Relaxed structures from a DFT study of the 180° domain wall on (010) in polar orthorhombic (Pca21) Hf0.125Zr0.875O2

They can include metastable forms and reference structures, such as a clean host or a free molecule. Learned potentials proposed many of the starting structures, and made any amorphous part.

The alloy with the wall at one place (7 Hf, 112 O and 49 Zr atoms), relaxed in r2SCAN+rVV10:
168
Lattice="5.0777 5.2654 0.0004 -5.0777 5.2654 -0.0003 0.0029 0.0005 35.321" pbc="T T T"
O -1.232 1.377 0.214
O -3.768 6.517 0.222
O 1.318 6.528 0.216
O -1.226 6.637 0.221
Zr 0.068 2.804 1.162
Zr -2.466 5.082 1.163
Zr 2.61 5.091 1.165
Zr 0.076 8.07 1.163
O -3.112 3.305 2.144
O 1.961 3.307 2.135
O -0.569 4.599 2.123
O -0.574 9.86 2.129
O -0.582 1.961 2.9
O -3.106 5.94 2.9
O 1.976 5.947 2.906
O -0.569 7.224 2.9
Zr 0.096 0.164 3.864
Zr 0.094 5.436 3.867
Zr -2.444 7.729 3.868
Hf 2.636 7.721 3.872
O -1.178 3.86 4.826
O -3.711 4.017 4.833
O 1.366 4.033 4.84
O -1.167 9.124 4.843
O -1.179 1.232 5.233
O -3.713 6.662 5.241
O 1.366 6.676 5.243
O -1.166 6.5 5.251
Zr 0.088 2.795 6.211
Zr -2.448 5.095 6.211
Zr 2.632 5.097 6.214
Hf 0.099 8.064 6.207
O -3.148 3.315 7.2
O 1.938 3.321 7.202
O -0.601 4.564 7.2
O -0.589 9.827 7.196
O -0.596 1.933 7.923
O 1.952 5.949 7.928
O -3.129 5.952 7.923
O -0.583 7.204 7.915
Zr 0.097 0.16 8.913
Zr 0.1 5.426 8.912
Zr -2.435 7.732 8.909
Zr 2.635 7.73 8.915
O -1.162 3.852 9.893
O -3.703 4.036 9.894
O 1.38 4.045 9.899
O -1.167 9.124 9.898
O -1.167 1.216 10.294
O -1.16 6.489 10.281
O -3.701 6.672 10.28
O 1.381 6.663 10.294
Zr 0.105 2.795 11.267
Zr -2.437 5.101 11.266
Hf 2.644 5.094 11.262
Zr 0.102 8.058 11.269
O -3.134 3.33 12.26
O 1.956 3.333 12.254
O -0.592 4.573 12.256
O -0.605 9.842 12.256
O -0.582 1.945 12.983
O -3.132 5.963 12.973
O 1.955 5.959 12.966
O -0.589 7.205 12.978
Zr 0.101 0.162 13.966
Zr 0.107 5.427 13.968
Zr -2.437 7.735 13.968
Zr 2.641 7.731 13.968
O -1.16 3.86 14.946
O -3.699 4.037 14.944
O 1.38 4.035 14.947
O -1.16 9.125 14.949
O -1.159 1.228 15.346
O -1.16 6.494 15.343
O -3.699 6.667 15.343
O 1.38 6.664 15.341
Zr 0.104 2.796 16.321
Zr -2.434 5.098 16.321
Zr 2.649 5.095 16.325
Zr 0.107 8.066 16.324
O -3.089 3.298 17.281
O 1.982 3.303 17.289
O -0.561 4.584 17.294
O -0.552 9.853 17.3
O -0.567 1.949 18.06
O -3.125 5.929 18.058
O 1.964 5.935 18.057
O -0.576 7.217 18.053
Hf 0.082 0.178 19.031
Zr 0.078 5.439 19.027
Zr -2.463 7.722 19.026
Zr 2.619 7.723 19.023
O 1.316 3.887 19.972
O -1.225 4.004 19.973
O 3.858 4.014 19.961
O 1.309 9.163 19.955
O -1.191 1.253 20.404
O -1.196 6.524 20.411
O -3.74 6.633 20.404
O 1.345 6.643 20.41
Zr 0.047 8.076 21.349
Zr 0.041 2.805 21.355
Zr -2.494 5.088 21.353
Zr 2.587 5.091 21.35
O -1.854 3.303 22.329
O -4.389 4.599 22.315
O 0.688 4.596 22.318
O -1.845 8.573 22.319
O 0.687 1.96 23.092
O -1.853 5.944 23.086
O 3.216 5.948 23.09
O 0.692 7.233 23.092
Zr 0.023 0.17 24.055
Zr 0.021 5.431 24.055
Zr -2.514 7.726 24.057
Hf 2.554 7.724 24.057
O 1.288 3.864 25.025
O -1.259 4.029 25.02
O 3.831 4.03 25.025
O 1.299 9.13 25.023
O -1.252 1.409 25.42
O -3.783 6.489 25.438
O 1.294 6.501 25.423
O -1.253 6.655 25.44
Zr 0.023 2.797 26.399
Hf -2.516 5.09 26.393
Zr 2.565 5.1 26.401
Zr 0.028 8.062 26.4
O -1.832 3.333 27.384
O -4.351 4.58 27.383
O 0.713 4.577 27.386
O -1.822 8.594 27.39
O 0.701 1.948 28.119
O -1.837 5.956 28.104
O 3.253 5.961 28.11
O 0.71 7.208 28.114
Zr 0.026 0.164 29.101
Zr 0.016 5.429 29.1
Zr -2.518 7.731 29.1
Zr 2.562 7.734 29.102
O 1.284 3.862 30.078
O -1.256 4.035 30.08
O 3.824 4.037 30.076
O 1.285 9.126 30.077
O -1.255 1.401 30.479
O -3.794 6.496 30.479
O 1.284 6.496 30.476
O -1.255 6.665 30.476
Zr 0.015 2.8 31.456
Zr -2.522 5.095 31.457
Zr 2.558 5.099 31.452
Zr 0.019 8.064 31.454
O -1.863 3.308 32.431
O -4.403 4.595 32.417
O 0.679 4.593 32.42
O -1.856 8.575 32.423
O 0.698 1.96 33.189
O -1.839 5.942 33.187
O 3.228 5.947 33.192
O 0.708 7.231 33.191
Zr 0.044 0.173 34.157
Zr 0.047 5.439 34.158
Zr -2.493 7.722 34.159
Hf 2.581 7.717 34.161
O -1.2 3.881 35.093
O -3.728 3.995 35.092
O 1.342 4.007 35.103
O -1.196 9.156 35.103

The alloy with the wall at one place (7 Hf, 112 O and 49 Zr atoms), relaxed in r2SCAN+rVV10:
168
Lattice="5.0777 5.2654 -0.0003 -5.0777 5.2654 0.0003 -0.0019 0.0002 35.3213" pbc="T T T"
O -1.271 1.368 0.219
O -3.82 6.518 0.22
O 1.263 6.526 0.226
O -1.278 6.645 0.226
Zr 0.022 2.806 1.17
Zr -2.519 5.088 1.168
Zr 2.561 5.092 1.168
Zr 0.024 8.077 1.167
O -3.161 3.307 2.145
O 1.914 3.306 2.136
O -0.62 4.6 2.13
O -0.625 9.862 2.133
O -0.629 1.967 2.908
O -3.162 5.946 2.901
O 1.93 5.949 2.906
O -0.619 7.227 2.907
Zr 0.045 0.166 3.873
Zr 0.044 5.437 3.869
Zr -2.496 7.727 3.874
Hf 2.587 7.725 3.873
O -1.234 3.866 4.837
O -3.753 4.03 4.836
O 1.313 4.031 4.84
O -1.221 9.131 4.841
O 3.849 6.503 5.238
O 1.318 6.676 5.236
O 1.318 1.39 5.256
O -1.228 6.49 5.254
Zr 0.038 2.799 6.215
Hf -2.496 5.091 6.209
Zr 2.578 5.101 6.216
Zr 0.043 8.064 6.216
O -3.179 3.334 7.199
O 1.888 3.33 7.205
O -0.66 4.581 7.198
O -0.646 9.845 7.2
O -0.644 1.944 7.929
O -3.175 5.957 7.919
O 1.89 5.962 7.925
O -0.636 7.215 7.935
Zr 0.048 0.165 8.915
Zr 0.039 5.429 8.917
Zr -2.496 7.731 8.917
Zr 2.581 7.735 8.917
O -1.22 3.861 9.891
O -3.757 4.035 9.894
O 1.319 4.037 9.89
O -1.219 9.129 9.892
O 1.32 1.401 10.291
O -1.22 6.496 10.294
O 3.859 6.497 10.29
O 1.32 6.667 10.293
Zr 0.045 2.8 11.269
Zr -2.492 5.095 11.272
Zr 2.585 5.099 11.268
Zr 0.049 8.066 11.27
O -3.15 3.309 12.246
O 1.921 3.31 12.236
O -0.61 4.596 12.23
O -0.614 9.859 12.234
O -0.644 1.967 13.005
O -3.174 5.944 13.001
O 1.915 5.947 13.005
O -0.632 7.226 13.003
Zr 0.018 0.176 13.972
Zr 0.021 5.44 13.972
Zr -2.52 7.723 13.975
Hf 2.562 7.718 13.976
O 1.257 3.891 14.916
O -1.288 3.998 14.904
O 3.798 4.008 14.917
O 1.262 9.147 14.907
O 1.29 6.644 15.349
O 1.285 1.373 15.357
O -1.251 6.52 15.357
O 3.819 6.53 15.351
Zr -0.017 2.807 16.3
Zr -2.551 5.084 16.299
Zr 2.525 5.093 16.3
Zr -0.008 8.072 16.296
O -1.91 3.305 17.277
O 3.176 3.308 17.27
O 0.629 4.598 17.262
O 0.63 9.865 17.257
O 0.628 1.96 18.034
O -1.909 5.944 18.036
O 3.157 5.946 18.04
O 0.641 7.229 18.036
Zr -0.036 0.169 18.999
Zr -0.034 5.436 19.004
Zr -2.571 7.729 19.003
Hf 2.498 7.725 19.007
O 1.233 3.869 19.971
O -1.313 4.025 19.962
O 3.778 4.029 19.981
O 1.232 9.119 19.968
O -1.31 1.407 20.368
O -3.845 6.492 20.375
O 1.233 6.509 20.381
O -1.298 6.67 20.386
Zr -0.032 2.795 21.346
Zr -2.57 5.095 21.348
Zr 2.509 5.102 21.349
Hf -0.032 8.069 21.344
O -1.878 3.322 22.338
O 0.663 4.568 22.337
O -1.864 8.585 22.337
O 0.652 9.828 22.33
O 0.655 1.938 23.059
O -1.891 5.95 23.064
O 3.195 5.956 23.059
O 0.65 7.203 23.051
Zr -0.036 5.431 24.048
Zr -2.574 7.736 24.047
Zr -0.036 0.159 24.051
Zr 2.5 7.731 24.051
O 1.232 3.861 25.034
O -1.311 4.037 25.029
O 3.761 4.048 25.037
O 1.224 9.12 25.029
O -1.319 1.399 25.429
O -3.853 6.49 25.421
O 1.23 6.485 25.427
O -1.312 6.676 25.419
Zr -0.038 2.795 26.403
Zr -2.575 5.103 26.403
Hf 2.496 5.096 26.399
Zr -0.04 8.063 26.407
O -1.879 3.332 27.396
O 3.187 3.336 27.39
O 0.668 4.58 27.391
O 0.658 9.839 27.393
O 0.654 1.942 28.115
O -1.881 5.964 28.11
O 3.187 5.962 28.102
O 0.648 7.212 28.12
Zr -0.042 0.165 29.103
Zr -0.035 5.427 29.107
Zr -2.574 7.736 29.107
Zr 2.501 7.733 29.104
O 1.225 3.86 30.083
O -1.315 4.038 30.083
O 3.763 4.038 30.081
O 1.224 9.128 30.085
O -1.315 1.401 30.478
O -3.855 6.496 30.481
O 1.225 6.495 30.483
O -1.315 6.667 30.482
Zr -0.04 2.797 31.46
Zr -2.585 5.098 31.46
Zr 2.499 5.098 31.461
Zr -0.041 8.068 31.46
O -1.918 3.304 32.424
O 3.154 3.3 32.42
O 0.624 4.586 32.429
O 0.617 9.853 32.438
O 0.63 1.948 33.196
O -1.901 5.936 33.194
O 3.19 5.931 33.194
O 0.642 7.218 33.19
Hf -0.018 0.178 34.169
Zr -0.014 5.44 34.164
Zr -2.554 7.723 34.163
Zr 2.527 7.722 34.161
O -1.252 3.888 35.107
O -3.793 4.013 35.102
O 1.289 4.007 35.106
O -1.244 9.165 35.094

The alloy with the wall at one place (7 Hf, 112 O and 49 Zr atoms), relaxed in r2SCAN+rVV10:
168
Lattice="5.0777 5.2654 0 -5.0777 5.2654 0 -0.004 0.0003 35.3213" pbc="T T T"
O -1.276 1.368 0.221
O -3.825 6.518 0.221
O 1.258 6.526 0.228
O -1.283 6.645 0.228
Zr 0.016 2.806 1.17
Zr -2.524 5.088 1.168
Zr 2.555 5.092 1.169
Zr 0.019 8.077 1.168
O -3.163 3.305 2.144
O 1.911 3.304 2.135
O -0.622 4.602 2.129
O -0.627 9.864 2.132
O -0.633 1.969 2.911
O -3.166 5.944 2.904
O 1.925 5.948 2.909
O -0.623 7.228 2.91
Zr 0.036 0.168 3.874
Zr 0.035 5.439 3.87
Zr -2.505 7.725 3.875
Hf 2.579 7.724 3.874
O -1.242 3.872 4.831
O -3.761 4.025 4.83
O 1.304 4.025 4.834
O -1.231 9.137 4.834
O 3.841 6.511 5.244
O 1.31 6.668 5.241
O 1.31 1.383 5.261
O -1.236 6.497 5.258
Zr 0.033 2.803 6.212
Hf -2.5 5.087 6.206
Zr 2.573 5.097 6.213
Zr 0.038 8.068 6.213
O -3.155 3.316 7.174
O 1.912 3.312 7.18
O -0.638 4.598 7.174
O -0.622 9.863 7.174
O -3.162 5.937 7.938
O 1.904 5.941 7.945
O -0.63 1.965 7.951
O -0.623 7.235 7.956
Zr 0.021 0.175 8.915
Zr 0.013 5.439 8.917
Zr -2.523 7.72 8.915
Zr 2.553 7.725 8.916
O 1.255 3.891 9.86
O -1.285 4.006 9.864
O 3.796 4.009 9.859
O 1.257 9.156 9.86
O 1.285 1.373 10.298
O -1.254 6.523 10.303
O 3.823 6.526 10.3
O 1.284 6.639 10.3
Zr -0.017 2.807 11.246
Zr -2.553 5.088 11.249
Zr 2.526 5.092 11.245
Zr -0.013 8.072 11.245
O -1.908 3.308 12.227
O 3.177 3.309 12.217
O 0.634 4.596 12.212
O 0.63 9.864 12.21
O 0.63 1.96 12.981
O -1.909 5.946 12.982
O 3.16 5.95 12.984
O 0.639 7.229 12.983
Zr -0.037 0.17 13.948
Zr -0.036 5.432 13.949
Zr -2.574 7.731 13.952
Hf 2.497 7.724 13.952
O 1.229 3.866 14.925
O -1.314 4.025 14.916
O 3.77 4.035 14.926
O 1.236 9.124 14.914
O -1.312 1.41 15.32
O -3.846 6.494 15.325
O 1.237 6.499 15.318
O -1.304 6.667 15.328
Zr -0.036 2.796 16.3
Zr -2.568 5.096 16.299
Zr 2.508 5.104 16.301
Zr -0.026 8.063 16.298
O -1.886 3.327 17.3
O 3.202 3.331 17.294
O 0.655 4.578 17.285
O 0.654 9.845 17.28
O 0.662 1.942 18.01
O -1.875 5.963 18.012
O 3.191 5.966 18.016
O 0.675 7.212 18.011
Zr -0.032 0.165 18.997
Zr -0.03 5.431 19.001
Zr -2.567 7.733 19.001
Hf 2.503 7.73 19.006
O 1.234 3.862 19.978
O -1.312 4.033 19.97
O 3.779 4.037 19.987
O 1.234 9.111 19.975
O -1.31 1.412 20.364
O -3.844 6.487 20.369
O 1.234 6.504 20.375
O -1.298 6.676 20.381
Zr -0.032 2.794 21.349
Hf -0.032 8.068 21.346
Zr -2.57 5.096 21.351
Zr 2.508 5.103 21.352
O -1.874 3.324 22.342
O 0.667 4.566 22.343
O -1.86 8.586 22.342
O 0.656 9.827 22.335
O 0.66 1.935 23.058
O -1.887 5.952 23.064
O 3.2 5.957 23.059
O 0.655 7.201 23.05
Zr -0.034 5.43 24.05
Zr -2.572 7.736 24.048
Zr -0.034 0.158 24.052
Zr 2.501 7.731 24.052
O 1.232 3.86 25.037
O -1.311 4.038 25.031
O 3.762 4.048 25.04
O 1.225 9.119 25.031
O -1.318 1.399 25.43
O -3.852 6.49 25.422
O 1.231 6.485 25.429
O -1.311 6.676 25.42
Zr -0.038 2.795 26.405
Zr -2.575 5.102 26.405
Hf 2.496 5.096 26.401
Zr -0.04 8.063 26.409
O -1.88 3.331 27.398
O 3.187 3.336 27.392
O 0.667 4.579 27.393
O 0.658 9.839 27.395
O 0.653 1.941 28.116
O -1.882 5.964 28.112
O 3.186 5.962 28.103
O 0.647 7.211 28.122
Zr -0.044 0.165 29.104
Zr -0.038 5.427 29.108
Zr -2.576 7.736 29.108
Zr 2.499 7.733 29.106
O 1.222 3.86 30.084
O -1.317 4.037 30.084
O 3.76 4.038 30.083
O 1.221 9.128 30.086
O -1.318 1.401 30.48
O -3.857 6.496 30.482
O 1.222 6.495 30.485
O -1.317 6.666 30.484
Zr -0.044 2.797 31.46
Zr -2.588 5.098 31.461
Zr 2.496 5.098 31.462
Zr -0.044 8.068 31.461
O -1.922 3.303 32.425
O 3.15 3.3 32.421
O 0.62 4.586 32.43
O 0.613 9.854 32.439
O 0.625 1.948 33.197
O -1.905 5.936 33.196
O 3.185 5.931 33.196
O 0.637 7.219 33.192
Hf -0.023 0.178 34.17
Zr -0.019 5.44 34.165
Zr -2.559 7.723 34.163
Zr 2.522 7.722 34.162
O -1.259 3.888 35.108
O -3.8 4.013 35.102
O 1.281 4.006 35.107
O -1.252 9.166 35.094

The alloy with the wall at one place (7 Hf, 112 O and 49 Zr atoms), relaxed in r2SCAN+rVV10:
168
Lattice="5.0777 5.2654 0 -5.0777 5.2654 0 -0.004 0.0003 35.3213" pbc="T T T"
O -1.219 1.367 0.214
O -3.767 6.517 0.214
O 1.316 6.525 0.221
O -1.225 6.644 0.221
Zr 0.074 2.805 1.164
Zr -2.466 5.087 1.162
Zr 2.613 5.091 1.163
Zr 0.077 8.075 1.161
O -3.109 3.306 2.141
O 1.966 3.305 2.132
O -0.567 4.599 2.126
O -0.572 9.861 2.129
O -0.576 1.966 2.903
O -3.108 5.945 2.896
O 1.983 5.948 2.901
O -0.566 7.226 2.902
Zr 0.099 0.165 3.867
Zr 0.098 5.436 3.864
Zr -2.442 7.726 3.869
Hf 2.641 7.725 3.868
O -1.179 3.864 4.834
O -3.698 4.03 4.833
O 1.367 4.031 4.837
O -1.167 9.13 4.838
O -1.175 1.236 5.234
O -1.174 6.488 5.249
O 1.372 6.676 5.231
O -3.706 6.656 5.251
Zr 0.092 2.797 6.211
Hf -2.442 5.091 6.206
Zr 2.632 5.101 6.213
Zr 0.097 8.062 6.212
O -3.13 3.336 7.199
O 1.938 3.332 7.205
O -0.611 4.578 7.198
O -0.597 9.841 7.2
O -0.592 1.941 7.923
O -3.123 5.959 7.913
O 1.942 5.963 7.919
O -0.584 7.212 7.929
Zr 0.107 0.163 8.911
Zr 0.097 5.427 8.913
Zr -2.437 7.733 8.912
Zr 2.639 7.737 8.913
O -1.161 3.855 9.897
O -3.698 4.041 9.9
O 1.378 4.043 9.896
O -1.16 9.122 9.898
O -1.16 1.223 10.284
O -1.161 6.488 10.288
O -3.699 6.674 10.285
O 1.378 6.674 10.287
Zr 0.101 2.794 11.272
Zr -2.437 5.1 11.275
Zr 2.64 5.104 11.269
Zr 0.105 8.061 11.272
O -3.125 3.328 12.273
O 1.946 3.329 12.263
O -0.585 4.578 12.256
O -0.59 9.84 12.261
O -0.609 1.944 12.983
O -3.14 5.965 12.98
O 1.95 5.968 12.985
O -0.599 7.205 12.981
Zr 0.096 0.163 13.973
Zr 0.098 5.431 13.971
Zr -2.443 7.734 13.975
Hf 2.639 7.727 13.976
O -1.172 3.855 14.938
O -3.7 4.026 14.94
O 1.371 4.037 14.95
O -1.166 9.129 14.95
O -1.173 1.236 15.343
O -1.166 6.496 15.348
O 1.377 6.671 15.344
O -3.708 6.663 15.352
Zr 0.095 2.8 16.322
Zr -2.439 5.091 16.322
Zr 2.636 5.099 16.325
Zr 0.105 8.064 16.323
O -3.096 3.307 17.299
O 1.976 3.31 17.292
O -0.555 4.598 17.28
O -0.56 9.861 17.285
O -0.589 1.967 18.059
O -3.115 5.939 18.058
O 1.968 5.947 18.065
O -0.578 7.226 18.057
Zr 0.074 0.174 19.023
Zr 0.074 5.444 19.026
Zr -2.466 7.722 19.026
Hf 2.614 7.719 19.033
O 1.312 3.892 19.966
O -1.235 4.002 19.951
O 1.312 9.142 19.964
O -1.22 9.267 19.972
O -1.207 1.261 20.399
O -1.192 6.527 20.421
O -3.739 6.637 20.408
O 1.339 6.651 20.411
Zr 0.038 2.806 21.348
Zr -2.501 5.084 21.348
Zr 2.58 5.088 21.348
Hf 0.038 8.075 21.342
O -1.85 3.3 22.314
O -4.397 4.582 22.309
O 0.69 4.589 22.315
O -1.838 8.562 22.314
O 0.673 1.956 23.085
O -1.873 5.93 23.09
O 3.213 5.935 23.084
O 0.669 7.222 23.077
Zr 0.015 5.435 24.05
Zr -2.523 7.729 24.048
Zr 0.015 0.162 24.052
Zr 2.551 7.725 24.052
O 1.286 3.868 25.026
O -1.257 4.027 25.021
O 3.815 4.038 25.029
O 1.279 9.127 25.021
O -1.264 1.392 25.433
O -3.798 6.495 25.425
O 1.285 6.49 25.432
O -1.257 6.668 25.424
Zr 0.017 2.795 26.398
Zr -2.52 5.099 26.398
Hf 2.551 5.093 26.395
Zr 0.015 8.063 26.402
O -1.83 3.328 27.389
O -4.37 4.574 27.387
O 0.717 4.58 27.384
O -1.841 8.598 27.383
O 0.702 1.943 28.113
O -1.834 5.96 28.109
O 3.235 5.958 28.101
O 0.696 7.213 28.119
Zr 0.01 0.165 29.098
Zr 0.017 5.427 29.102
Zr -2.522 7.734 29.101
Zr 2.553 7.731 29.1
O 1.277 3.86 30.077
O -1.262 4.035 30.077
O 3.816 4.036 30.076
O 1.276 9.127 30.079
O -1.262 1.399 30.474
O -3.802 6.495 30.476
O 1.278 6.494 30.479
O -1.262 6.664 30.478
Zr 0.012 2.796 31.454
Zr -2.532 5.097 31.454
Zr 2.552 5.096 31.455
Zr 0.012 8.066 31.454
O -1.865 3.302 32.419
O -4.408 4.587 32.433
O 0.677 4.584 32.424
O -1.871 8.564 32.415
O 0.682 1.947 33.191
O -1.848 5.934 33.189
O 3.242 5.93 33.189
O 0.694 7.217 33.185
Hf 0.035 0.177 34.163
Zr 0.038 5.439 34.158
Zr -2.502 7.721 34.156
Zr 2.579 7.721 34.155
O -1.201 3.887 35.102
O -3.742 4.011 35.097
O 1.339 4.005 35.101
O -1.194 9.164 35.088

The alloy with the wall at one place (7 Hf, 112 O and 49 Zr atoms), relaxed in r2SCAN+rVV10:
168
Lattice="5.0777 5.2654 0 -5.0777 5.2654 0 -0.004 0.0003 35.3213" pbc="T T T"
O -1.216 1.367 0.215
O -3.764 6.517 0.216
O 1.319 6.525 0.222
O -1.223 6.643 0.223
Zr 0.078 2.805 1.164
Zr -2.463 5.087 1.162
Zr 2.616 5.091 1.163
Zr 0.081 8.075 1.162
O -3.104 3.306 2.14
O 1.97 3.305 2.131
O -0.563 4.599 2.125
O -0.569 9.861 2.129
O -0.572 1.966 2.903
O -3.104 5.945 2.897
O 1.987 5.948 2.902
O -0.562 7.226 2.902
Zr 0.102 0.165 3.867
Zr 0.101 5.436 3.863
Zr -2.438 7.726 3.869
Hf 2.645 7.725 3.868
O -1.176 3.865 4.833
O -3.695 4.031 4.832
O 1.371 4.031 4.837
O -1.164 9.131 4.837
O -1.171 1.237 5.234
O -1.171 6.489 5.249
O 1.376 6.676 5.231
O -3.702 6.656 5.251
Zr 0.096 2.798 6.211
Hf -2.439 5.092 6.205
Zr 2.635 5.102 6.212
Zr 0.101 8.063 6.211
O -3.126 3.337 7.199
O 1.941 3.333 7.204
O -0.607 4.579 7.197
O -0.593 9.843 7.199
O -0.588 1.943 7.923
O -3.119 5.959 7.913
O 1.946 5.964 7.919
O -0.58 7.214 7.928
Zr 0.11 0.164 8.91
Zr 0.1 5.429 8.912
Zr -2.434 7.735 8.911
Zr 2.642 7.738 8.912
O -1.158 3.856 9.897
O -3.695 4.043 9.9
O 1.381 4.045 9.896
O -1.157 9.124 9.898
O -1.157 1.224 10.282
O -1.158 6.489 10.286
O -3.697 6.677 10.283
O 1.381 6.677 10.286
Zr 0.103 2.795 11.271
Zr -2.435 5.103 11.274
Zr 2.642 5.107 11.268
Zr 0.107 8.063 11.271
O -3.127 3.332 12.274
O 1.944 3.334 12.265
O -0.587 4.578 12.257
O -0.592 9.84 12.262
O -0.61 1.945 12.979
O -3.14 5.969 12.977
O 1.949 5.972 12.982
O -0.599 7.207 12.978
Zr 0.1 0.164 13.971
Zr 0.101 5.432 13.97
Zr -2.44 7.738 13.973
Hf 2.643 7.73 13.974
O -1.169 3.851 14.944
O -3.696 4.034 14.947
O 1.374 4.045 14.956
O -1.162 9.125 14.957
O -1.17 1.229 15.337
O -1.163 6.49 15.343
O -3.705 6.674 15.346
O 1.379 6.682 15.339
Zr 0.094 2.798 16.326
Zr -2.441 5.099 16.326
Zr 2.635 5.107 16.328
Zr 0.103 8.061 16.326
O -3.128 3.328 17.327
O 1.943 3.331 17.319
O -0.586 4.582 17.306
O -0.593 9.844 17.313
O -0.614 1.947 18.037
O -3.139 5.962 18.037
O 1.944 5.97 18.043
O -0.601 7.209 18.037
Zr 0.092 0.164 19.025
Zr 0.09 5.436 19.028
Zr -2.448 7.736 19.029
Hf 2.631 7.728 19.033
O -1.181 3.861 19.988
O -3.713 4.022 19.996
O 1.364 4.039 20.001
O -1.169 9.123 20.006
O -1.18 1.236 20.393
O -1.167 6.506 20.413
O -3.714 6.662 20.403
O 1.364 6.677 20.404
Zr 0.09 2.801 21.373
Zr -2.447 5.095 21.373
Zr 2.635 5.096 21.375
Hf 0.102 8.071 21.369
O -3.119 3.3 22.34
O 1.966 3.306 22.342
O -0.572 4.587 22.338
O -0.561 9.849 22.336
O -0.582 1.956 23.107
O -3.112 5.934 23.111
O 1.964 5.933 23.113
O -0.569 7.227 23.099
Zr 0.069 0.172 24.079
Zr 0.071 5.442 24.074
Zr -2.464 7.724 24.075
Zr 2.607 7.719 24.081
O 1.317 3.897 25.024
O -1.227 4.005 25.017
O 3.846 4.011 25.024
O 1.309 9.152 25.02
O -1.204 1.25 25.467
O -1.199 6.524 25.456
O -3.74 6.642 25.458
O 1.344 6.631 25.474
Zr 0.041 2.809 26.403
Zr -2.5 5.09 26.402
Hf 2.572 5.086 26.397
Zr 0.037 8.073 26.408
O -1.849 3.308 27.371
O -4.39 4.597 27.369
O 0.698 4.601 27.369
O -1.861 8.579 27.365
O 0.673 1.962 28.142
O -1.863 5.942 28.138
O 3.205 5.94 28.131
O 0.666 7.232 28.149
Zr 0.011 0.169 29.105
Zr 0.017 5.432 29.109
Zr -2.522 7.73 29.107
Zr 2.554 7.726 29.106
O 1.282 3.868 30.076
O -1.257 4.027 30.075
O 3.82 4.029 30.074
O 1.281 9.136 30.076
O -1.257 1.394 30.484
O -3.797 6.501 30.486
O 1.283 6.5 30.489
O -1.257 6.66 30.488
Zr 0.018 2.798 31.455
Zr -2.527 5.095 31.455
Zr 2.557 5.095 31.456
Zr 0.017 8.068 31.455
O -1.865 3.301 32.418
O -4.408 4.588 32.432
O 0.677 4.585 32.423
O -1.87 8.563 32.415
O 0.681 1.949 33.195
O -1.85 5.932 33.193
O 3.241 5.928 33.194
O 0.693 7.219 33.189
Hf 0.037 0.177 34.164
Zr 0.041 5.439 34.16
Zr -2.499 7.721 34.158
Zr 2.582 7.72 34.157
O -1.199 3.886 35.102
O -3.74 4.012 35.097
O 1.342 4.006 35.101
O -1.191 9.163 35.089
